Relaxed structures: R-3c NdAlO3(01-12) on Cm AlGa3N4(010) [wurtzite (11-20)]

2 cells of NdAlO3(01-12) on 1 of AlGa3N4(010), with [2-1-10] along [001]; the film is strained by +3.0% and −2.6% in the plane and −0.4% along its normal. The learned potential PET-MAD placed the film on the substrate, for up to three pairs of terminations. DFT then relaxed up to 6 Å on each side of the interface, with the rest of the substrate held and the rest of the film rigid, and the same atoms of each slab alone.

The interface (32 Al, 36 Ga, 48 N, 20 Nd and 60 O atoms), relaxed in r2SCAN+rVV10:
196
Lattice="5.4754 0 0 0.0009 10.2742 0 0 0 51.84" pbc="T T F"
N 0.877 0.645 6.806
N 0.904 5.853 6.848
N 2.756 3.216 6.914
N 2.712 8.364 6.861
Ga 1.083 2.449 7.07
Ga 2.538 5.029 7.055
Al 1.093 7.612 7.089
Ga 2.558 10.172 7.058
Ga 5.45 0.002 8.374
N 3.646 0.691 8.414
Al 3.665 2.589 8.406
N 5.436 3.203 8.424
Ga 5.462 5.155 8.375
N 3.65 5.781 8.416
Ga 3.67 7.72 8.385
N 0.036 8.324 8.439
Ga 2.737 0.014 10.031
N 0.9 0.633 9.995
Ga 0.919 2.582 10.032
N 2.783 3.173 10.013
Ga 2.731 5.136 10.025
N 0.909 5.814 10
Al 0.922 7.716 10.031
N 2.714 8.336 10.008
N 3.658 0.689 11.588
Al 3.653 2.587 11.588
N 5.441 3.205 11.588
Ga 0.01 5.158 11.588
N 3.652 5.774 11.588
Ga 3.652 7.718 11.588
N 0.042 8.312 11.588
Ga 0.001 10.273 11.588
Ga 2.747 0.021 13.169
N 0.914 0.637 13.169
Ga 0.914 2.581 13.169
N 2.779 3.175 13.169
Ga 2.738 5.136 13.169
N 0.921 5.827 13.169
Al 0.916 7.724 13.169
N 2.704 8.342 13.169
N 3.658 0.689 14.75
Al 3.653 2.587 14.75
N 5.441 3.205 14.75
Ga 0.01 5.158 14.75
N 3.652 5.774 14.75
Ga 3.652 7.718 14.75
N 0.042 8.312 14.75
Ga 0.001 10.273 14.75
Ga 2.747 0.021 16.331
N 0.914 0.637 16.331
Ga 0.914 2.581 16.331
N 2.779 3.175 16.331
Ga 2.738 5.136 16.331
N 0.921 5.827 16.331
Al 0.916 7.724 16.331
N 2.704 8.342 16.331
N 3.658 0.689 17.911
Al 3.653 2.587 17.911
N 5.441 3.205 17.911
Ga 0.01 5.158 17.911
N 3.652 5.774 17.911
Ga 3.652 7.718 17.911
N 0.042 8.312 17.911
Ga 0.001 10.273 17.911
Ga 2.751 0.015 19.49
N 0.921 0.64 19.478
Ga 0.919 2.582 19.488
N 2.782 3.171 19.505
Ga 2.742 5.129 19.493
N 0.927 5.824 19.481
Al 0.923 7.724 19.485
N 2.713 8.337 19.503
Ga 5.47 5.149 21.022
Ga 5.466 10.27 21.025
N 3.65 0.672 21.064
Al 3.656 2.575 21.106
N 5.45 3.202 21.066
N 3.64 5.764 21.072
Ga 3.655 7.709 21.101
N 0.046 8.312 21.056
N 0.922 0.643 22.628
Ga 0.945 2.579 22.648
N 0.916 5.827 22.633
Al 0.938 7.724 22.636
Ga 2.733 0.006 22.684
N 2.789 3.168 22.706
Ga 2.717 5.121 22.69
N 2.715 8.33 22.701
Ga 5.242 5.043 23.922
Ga 5.242 10.172 23.929
N 0.039 8.341 24.149
N 3.644 0.708 24.192
N 5.473 3.215 24.19
N 3.608 5.777 24.237
Al 3.699 2.535 24.321
Ga 3.684 7.655 24.297
O 3.19 2.901 25.982
O 3.162 8.074 26.032
Nd 0.907 2.878 26.381
Nd 0.892 8.014 26.382
O 5.005 4.177 27.731
O 5.005 9.316 27.744
O 5.013 1.623 27.818
Al 3.576 2.902 27.807
O 5.005 6.758 27.827
Al 3.568 8.044 27.831
O 2.098 4.16 28.114
O 2.092 9.297 28.141
Al 0.761 0.31 28.171
O 2.116 1.588 28.156
Al 0.759 5.446 28.17
O 2.106 6.726 28.17
Nd 3.502 5.465 29.75
Nd 3.502 0.332 29.752
O 3.804 2.93 29.776
O 3.804 8.067 29.782
O 0.476 0.257 29.913
Nd 0.755 2.885 29.877
O 0.478 5.38 29.912
Nd 0.754 8.024 29.879
O 2.1 1.64 31.46
O 2.099 6.775 31.46
O 2.217 4.212 31.566
O 2.217 9.35 31.567
Al 0.776 0.309 31.736
Al 3.527 2.867 31.692
Al 0.776 5.446 31.735
Al 3.526 8.003 31.693
O 4.823 1.526 31.839
O 4.823 6.663 31.839
O 4.935 4.117 31.951
O 4.935 9.254 31.951
Nd 3.514 0.284 33.578
O 1.028 0.388 33.581
O 3.284 2.756 33.584
Nd 0.798 2.861 33.589
Nd 3.514 5.421 33.578
O 1.028 5.525 33.581
O 3.285 7.893 33.584
Nd 0.798 7.998 33.589
O 4.854 4.164 35.213
O 4.854 9.301 35.213
O 4.964 1.619 35.327
O 4.965 6.756 35.327
Al 0.787 0.268 35.448
Al 3.525 2.837 35.448
Al 0.787 5.405 35.448
Al 3.525 7.974 35.448
O 2.085 4.055 35.57
O 2.086 9.192 35.57
O 2.197 1.509 35.682
O 2.197 6.646 35.682
O 0.546 0.148 37.316
Nd 3.535 0.253 37.32
Nd 0.776 2.813 37.309
O 3.766 2.917 37.312
O 0.547 5.285 37.316
Nd 3.536 5.391 37.32
Nd 0.777 7.95 37.309
O 3.766 8.054 37.312
O 2.116 1.556 38.944
O 2.116 6.693 38.944
O 2.227 4.148 39.059
O 2.227 9.285 39.059
Al 0.787 0.229 39.179
Al 3.525 2.797 39.179
Al 0.787 5.366 39.179
Al 3.525 7.934 39.179
O 4.841 1.475 39.306
O 4.841 6.612 39.306
O 4.937 4.044 39.403
O 4.938 9.181 39.403
O 1.035 0.283 41.011
O 1.035 5.42 41.011
O 3.303 2.75 41.144
Nd 0.807 2.803 41.056
Nd 0.808 7.94 41.056
O 3.303 7.887 41.144
Nd 3.558 0.211 41.179
Nd 3.559 5.348 41.179
Al 0.831 0.238 42.779
O 4.968 4.089 42.841
Al 0.831 5.375 42.779
O 4.968 9.226 42.841
O 4.966 1.515 42.883
O 4.967 6.653 42.883
O 2.035 4.056 43.118
O 2.036 9.194 43.118
O 2.035 1.515 43.205
Al 3.42 2.78 43.162
O 2.036 6.652 43.205
Al 3.421 7.917 43.162
Nd 0.502 2.812 44.656
Nd 0.502 7.949 44.656
O 3.876 2.831 44.93
O 3.877 7.968 44.93

The strained slab of R-3c NdAlO3(01-12) alone (20 Al, 20 Nd and 60 O atoms), relaxed in r2SCAN+rVV10:
100
Lattice="5.4754 0 0 0.0009 10.2742 0 0 0 32" pbc="T T F"
O 3.18 2.776 6.591
O 3.181 7.913 6.591
Nd 1.034 2.794 6.947
Nd 1.035 7.931 6.947
Al 3.647 2.836 8.327
O 5.051 4.112 8.254
Al 3.647 7.973 8.327
O 5.052 9.25 8.254
O 5.059 1.561 8.381
O 5.06 6.699 8.381
Al 0.773 0.236 8.728
O 2.11 1.519 8.717
O 2.11 4.093 8.673
Al 0.774 5.373 8.728
O 2.11 6.656 8.717
O 2.11 9.23 8.673
Nd 3.518 0.263 10.304
O 3.829 2.869 10.32
Nd 3.518 5.4 10.304
O 3.829 8.006 10.32
Nd 0.775 2.816 10.426
Nd 0.776 7.953 10.426
O 0.49 0.171 10.468
O 0.491 5.308 10.468
O 2.121 1.571 12.006
O 2.122 6.708 12.006
O 2.239 4.146 12.118
O 2.239 9.283 12.118
Al 3.548 2.802 12.241
Al 3.549 7.939 12.241
Al 0.795 0.241 12.288
Al 0.795 5.378 12.288
O 4.842 1.46 12.391
O 4.843 6.597 12.391
O 4.954 4.052 12.503
O 4.955 9.189 12.503
Nd 3.533 0.218 14.129
O 1.047 0.322 14.132
O 3.304 2.69 14.136
Nd 0.818 2.796 14.14
Nd 3.534 5.355 14.129
O 1.048 5.459 14.132
O 3.304 7.828 14.136
Nd 0.818 7.933 14.14
O 4.873 4.098 15.765
O 4.874 9.235 15.765
O 4.984 1.554 15.879
O 4.984 6.691 15.879
Al 0.806 0.203 16
Al 3.544 2.771 16
Al 0.807 5.34 16
Al 3.545 7.908 16
O 2.105 3.989 16.122
O 2.105 9.127 16.122
O 2.216 1.444 16.234
O 2.217 6.581 16.234
O 0.566 0.083 17.867
Nd 3.555 0.188 17.871
Nd 0.796 2.748 17.86
O 3.785 2.851 17.863
O 0.566 5.22 17.867
Nd 3.555 5.325 17.871
Nd 0.796 7.885 17.86
O 3.786 7.989 17.863
O 2.135 1.49 19.496
O 2.136 6.628 19.496
O 2.246 4.083 19.61
O 2.247 9.22 19.61
Al 0.806 0.164 19.731
Al 3.544 2.732 19.731
Al 0.807 5.301 19.731
Al 3.545 7.869 19.731
O 4.86 1.409 19.858
O 4.861 6.546 19.858
O 4.957 3.979 19.955
O 4.957 9.116 19.955
O 1.054 0.217 21.562
Nd 0.827 2.738 21.608
O 1.055 5.354 21.562
Nd 0.827 7.875 21.608
Nd 3.578 0.146 21.73
O 3.322 2.684 21.695
Nd 3.578 5.283 21.73
O 3.323 7.821 21.695
Al 0.85 0.172 23.331
Al 0.851 5.309 23.331
O 4.986 1.45 23.434
O 4.987 4.023 23.393
O 4.986 6.587 23.434
O 4.988 9.16 23.393
Al 3.44 2.715 23.714
O 2.055 3.991 23.67
Al 3.44 7.852 23.714
O 2.055 9.128 23.67
O 2.055 1.45 23.756
O 2.055 6.587 23.756
Nd 0.521 2.747 25.208
Nd 0.522 7.884 25.208
O 3.896 2.765 25.482
O 3.896 7.903 25.482
